Relaxed surfaces of Zr2Ni7 (C2/m)

Miller indices refer to the conventional cell with roughly a = 4.7 Å, b = 8.1 Å, c = 6.3 Å, beta = 105.4°. A slab's termination, or an adsorbate's site, needn't be the most stable one. Unless it was free, the lattice is the bulk crystal's, which may come from another functional.

A (201) slab (84 Ni and 24 Zr atoms), relaxed in r2SCAN:
108
Lattice="8.3054 0 0 -0.2941 14.2115 0 0 0 26.5596" pbc="T T F"
Ni -0.285 14.206 7.667
Ni 4.059 0.875 8.401
Ni 1.549 1.458 8.436
Ni 5.395 3.239 8.411
Ni 8.046 7.926 8.419
Ni 1.059 10.268 8.408
Ni 7.571 12.13 8.437
Ni 3.694 5.26 8.469
Ni 5.429 8.327 8.468
Zr 0.94 4.157 8.588
Zr 4.934 11.262 8.584
Zr 1.944 12.948 8.626
Ni 7.474 1.967 8.676
Zr 6.285 5.823 8.675
Ni 1.918 6.839 8.742
Ni 3.156 9.025 8.744
Ni 5.902 13.906 8.678
Ni 3.16 2.978 9.278
Ni 7.094 9.969 9.278
Ni 2.798 10.93 10.124
Ni 4.104 13.256 10.12
Ni 7.117 3.823 10.155
Ni 0.128 6.152 10.161
Ni 2.714 0.877 10.345
Ni 0.358 11.43 10.349
Zr 8.26 0.023 10.365
Ni 4.685 4.372 10.373
Zr 3.968 7.13 10.43
Ni 6.699 7.945 10.378
Zr 5.425 1.624 10.485
Zr 1.119 8.733 10.509
Ni 1.004 2.605 10.569
Ni 2.306 4.923 10.561
Ni 4.987 9.695 10.555
Ni 6.297 12.006 10.564
Ni 1.945 12.944 11.292
Ni 6.275 5.831 11.36
Ni 7.572 1.986 12.132
Ni 5.923 13.799 12.138
Ni 1.92 6.707 12.157
Ni 3.273 9.111 12.163
Ni 3.83 0.152 12.294
Zr 3.104 2.929 12.301
Ni 5.847 3.726 12.302
Zr 0.269 4.533 12.336
Ni 7.842 7.287 12.317
Zr 7.1 10.047 12.316
Ni 1.549 10.859 12.308
Zr 4.266 11.639 12.328
Ni 1.454 0.743 12.472
Ni 4.121 5.467 12.505
Ni 5.465 7.867 12.51
Ni -0.188 12.579 12.476
Ni 5.397 1.624 13.27
Ni 1.102 8.759 13.29
Ni 1.034 2.515 14.05
Ni 2.378 4.915 14.055
Ni 5.045 9.64 14.087
Ni 6.393 12.015 14.083
Zr 7.704 0.335 14.244
Ni 6.962 3.095 14.242
Zr 6.23 5.849 14.224
Zr 1.939 12.955 14.231
Ni 0.652 6.656 14.257
Zr 3.395 7.453 14.258
Ni 2.669 10.231 14.265
Ni 4.655 13.734 14.251
Ni 3.226 1.272 14.396
Ni 4.579 3.675 14.403
Ni 7.233 8.396 14.428
Ni 0.282 10.795 14.422
Ni 0.224 4.551 15.2
Ni 4.259 11.65 15.268
Ni 1.511 0.687 16.005
Ni 4.193 5.459 15.999
Ni 5.495 7.777 15.991
Ni -0.092 12.588 15.995
Zr 5.38 1.649 16.051
Zr 2.531 3.252 16.129
Zr 1.074 8.758 16.075
Ni 8.105 2.437 16.182
Ni 1.813 6.01 16.187
Ni 3.785 9.506 16.214
Zr 6.544 10.359 16.195
Ni 5.847 13.164 16.211
Ni 6.371 4.23 16.398
Ni 7.687 6.559 16.404
Ni 2.101 11.338 16.44
Ni 3.407 13.663 16.435
Ni 7.71 0.414 17.281
Ni 3.339 7.404 17.281
Ni 3.342 1.357 17.816
Ni 4.581 3.543 17.817
Zr 0.213 4.559 17.884
Ni 7.33 8.416 17.884
Ni 0.303 10.688 17.882
Zr 4.261 11.646 17.933
Zr 5.558 6.225 17.972
Zr 1.271 13.332 17.975
Ni 1.069 2.056 18.091
Ni 6.758 2.456 18.14
Ni 2.805 5.123 18.091
Ni 1.103 7.143 18.149
Ni 4.95 8.925 18.123
Ni 6.939 12.463 18.123
Ni 5.44 0.114 18.151
Ni 2.44 9.507 18.159
Ni 6.489 10.387 18.892

A (13-2) slab (42 Ni and 12 Zr atoms), relaxed in r2SCAN with the first 18 atoms held:
54
Lattice="7.2781 0 0 -1.7089 7.8944 0 0 0 26.01" pbc="T T F"
Ni 3.909 2.817 11.458
Ni 0.134 0.793 12.326
Ni -1.001 6.053 12.331
Zr 1.706 6.441 12.321
Ni 4.955 0.963 12.447
Ni 4.101 4.911 12.447
Ni 2.498 1.134 12.568
Zr 6.496 3.38 12.573
Ni 1.925 3.768 12.564
Ni 4.293 7.005 13.437
Ni 1.092 2.347 14.31
Zr 3.799 2.735 14.3
Ni 0.519 4.981 14.305
Ni 6.194 1.204 14.426
Ni 5.34 5.151 14.426
Ni 4.018 0.061 14.543
Ni 2.883 5.322 14.547
Zr -0.397 7.568 14.552
Ni 1.398 2.299 7.65
Ni 4.975 0.303 8.515
Ni 2.472 0.512 8.492
Ni 1.681 4.368 8.486
Ni 3.907 5.67 8.526
Zr -0.664 5.947 8.484
Ni 0.037 0.616 8.681
Zr 4.087 2.891 8.674
Ni -0.491 3.28 8.687
Ni 1.825 6.521 9.396
Zr 1.354 2.245 10.334
Ni 5.33 4.486 10.31
Ni 5.878 1.868 10.371
Ni 3.701 0.701 10.464
Ni 2.865 4.681 10.454
Ni 0.421 4.858 10.596
Zr 4.421 7.084 10.636
Ni -0.167 7.431 10.571
Ni 6.407 3.304 15.443
Zr 4.176 6.923 16.245
Ni 2.594 1.26 16.299
Ni 1.48 6.581 16.32
Ni 0.168 1.4 16.421
Ni -0.685 5.454 16.42
Ni 4.968 1.613 16.545
Zr 1.653 3.87 16.509
Ni 4.417 4.255 16.48
Ni -0.452 7.505 17.588
Ni 3.481 2.819 18.115
Ni 2.984 5.464 18.138
Zr 6.144 3.221 18.168
Zr 3.718 0.159 18.385
Ni 6.411 0.467 18.36
Ni 1.28 1.929 18.387
Ni 0.568 5.421 18.385
Ni 5.327 5.818 18.375

A (010) slab (21 Ni and 6 Zr atoms), relaxed in r2SCAN with the first 9 atoms held:
27
Lattice="4.648 0 0 1.7221 5.9979 0 0 0 25.879" pbc="T T F"
Ni 2.326 2.059 11.578
Ni 4.044 3.938 11.578
Ni 1.162 0 12.261
Ni 3.486 0 12.261
Ni 4.65 2.059 12.944
Ni 1.72 3.938 12.944
Ni 0 0 14.3
Zr 2.29 1.633 14.3
Zr 4.08 4.365 14.3
Ni 4.742 2.046 7.797
Ni 1.628 3.952 7.797
Ni 3.504 0.01 8.201
Ni 2.866 5.988 8.201
Ni 2.383 2.022 8.796
Ni 3.987 3.976 8.796
Ni 2.324 0 10.204
Zr 4.63 1.626 10.241
Zr 1.74 4.372 10.241
Ni 4.642 2.065 15.649
Ni 1.728 3.933 15.649
Ni 1.162 0.004 16.365
Ni 5.208 5.994 16.365
Ni 2.304 2.07 17.09
Ni 4.066 3.928 17.09
Zr 4.583 1.599 18.196
Zr 1.787 4.399 18.196
Ni 2.324 0 18.422

A (041) slab (42 Ni and 12 Zr atoms), relaxed in r2SCAN:
54
Lattice="4.648 0 0 1.1201 12.6702 0 0 0 25.8963" pbc="T T F"
Ni 4.668 0.266 7.683
Zr 2.425 4.366 7.87
Ni 4.754 2.643 8.065
Ni 5.127 9.019 8.12
Ni 2.761 9.023 8.152
Ni 3.977 11.183 8.168
Ni 1.586 6.884 8.319
Zr 2.405 1.11 8.722
Ni 4.746 5.027 8.81
Ni 3.947 7.21 9.252
Zr 1.626 11.163 9.512
Ni 1.227 3.299 10.04
Ni 3.552 3.292 10.034
Ni 3.985 9.593 10.028
Ni 4.689 1.145 10.079
Ni 2.39 5.478 10.121
Zr 1.714 8.1 10.576
Ni 3.994 12.012 10.651
Ni 2.36 1.562 11.368
Zr 4.653 5.497 11.505
Ni 2.378 3.936 12.006
Ni 4.021 8.096 11.984
Ni 2.843 10.274 11.968
Ni 5.163 10.272 11.952
Ni 1.688 12.449 11.954
Zr 4.721 2.391 12.524
Ni 2.362 6.328 12.625
Ni 1.684 8.541 13.271
Zr 3.973 12.477 13.372
Ni 2.358 2.42 13.942
Ni 1.203 4.595 13.929
Ni 3.531 4.597 13.944
Ni 4.673 6.773 13.913
Ni 1.668 10.933 13.891
Zr 4.041 9.372 14.391
Ni 0.566 0.636 14.528
Ni 4.7 2.856 15.245
Zr 2.332 6.769 15.321
Ni 2.885 1.053 15.818
Ni 1.656 9.391 15.775
Ni 4.709 5.276 15.869
Ni 2.819 11.57 15.856
Ni 5.142 11.577 15.862
Zr 2.42 3.706 16.384
Ni 4.747 7.659 16.644
Ni 3.948 9.841 17.086
Zr 0.521 1.089 17.174
Ni 2.46 7.985 17.578
Ni 4.717 3.685 17.728
Ni 1.285 5.845 17.744
Ni 3.567 5.85 17.776
Ni 3.94 12.225 17.831
Zr 1.621 10.502 18.026
Ni 2.906 1.932 18.214
